Relaxed surfaces of FeO (C2/c)

Miller indices refer to the conventional cell with roughly a = 10.2 Å, b = 3.1 Å, c = 5.3 Å, beta = 101.6°. A slab's termination, or an adsorbate's site, needn't be the most stable one. Unless it was free, the lattice is the bulk crystal's, which may come from another functional.

A (31-1) slab (20 Fe and 20 O atoms), relaxed in r2SCAN:
40
Lattice="6.0602 0 0 2.8674 6.0772 0 0 0 23.0617" pbc="T T F"
O 4.881 2.567 7.068
O 2.699 5.539 7.058
O 5.754 5.535 7.213
O 1.869 2.474 7.281
Fe 4.178 4.33 7.345
Fe 6.368 1.286 7.376
Fe 7.254 4.299 7.443
Fe 3.484 1.268 7.488
Fe 2.313 2.263 9.341
Fe 5.208 2.253 9.26
Fe 5.187 5.279 9.273
Fe 8.286 5.295 9.347
O 0.806 0.767 9.39
O 3.725 3.801 9.409
O 6.716 3.787 9.395
O 3.858 0.681 9.536
Fe 0.808 0.667 11.531
Fe 3.838 0.667 11.531
O 2.368 2.246 11.494
O 5.452 2.179 11.543
Fe 6.771 3.702 11.497
O 5.092 5.232 11.518
Fe 3.772 3.709 11.565
O 8.176 5.165 11.568
O 3.819 0.652 13.526
O 0.81 0.567 13.672
Fe 2.258 2.116 13.715
O 3.828 3.624 13.667
O 6.819 3.61 13.653
Fe 8.231 5.148 13.721
Fe 5.357 2.132 13.789
Fe 5.336 5.158 13.801
Fe 4.192 0.066 15.574
Fe 3.29 3.112 15.619
Fe 1.308 0.048 15.686
Fe 6.366 3.08 15.717
O 4.789 1.876 15.848
O 2.615 4.937 15.781
O 1.784 1.872 16.004
O 5.663 4.844 15.994

A (101) slab (20 Fe and 20 O atoms, net moment 1.4 μB), relaxed in r2SCAN:
40
Lattice="3.0423 0 0 0 12.4309 0 0 0 22.8521" pbc="T T F"
O 0.659 4.299 7.132
O 0.862 10.514 7.132
O 1.484 1.064 7.169
O 0.037 7.28 7.169
Fe 1.604 5.997 7.315
Fe 2.96 12.213 7.315
Fe 2.12 2.932 7.452
Fe 2.444 9.148 7.452
Fe 0.891 0.751 9.221
Fe 0.638 3.862 9.174
Fe 0.63 6.966 9.221
Fe 0.883 10.077 9.174
O 2.148 5.47 9.411
O 2.416 11.685 9.411
O 2.378 2.257 9.461
O 2.185 8.472 9.461
Fe 2.282 2.298 11.426
O 0.698 3.872 11.384
Fe 2.199 5.406 11.426
Fe 2.282 8.514 11.426
O 0.823 10.088 11.384
Fe 2.365 11.621 11.426
O 0.823 0.724 11.469
O 0.698 6.939 11.469
O 2.185 2.339 13.391
O 2.148 5.342 13.441
O 2.378 8.555 13.391
O 2.416 11.557 13.441
Fe 0.63 3.846 13.631
Fe 0.891 10.061 13.631
Fe 0.883 0.734 13.678
Fe 0.638 6.95 13.678
Fe 2.444 1.664 15.4
Fe 2.12 7.879 15.4
Fe 1.604 4.814 15.537
Fe 2.96 11.03 15.537
O 0.862 0.297 15.721
O 0.037 3.532 15.683
O 0.659 6.513 15.721
O 1.484 9.748 15.683
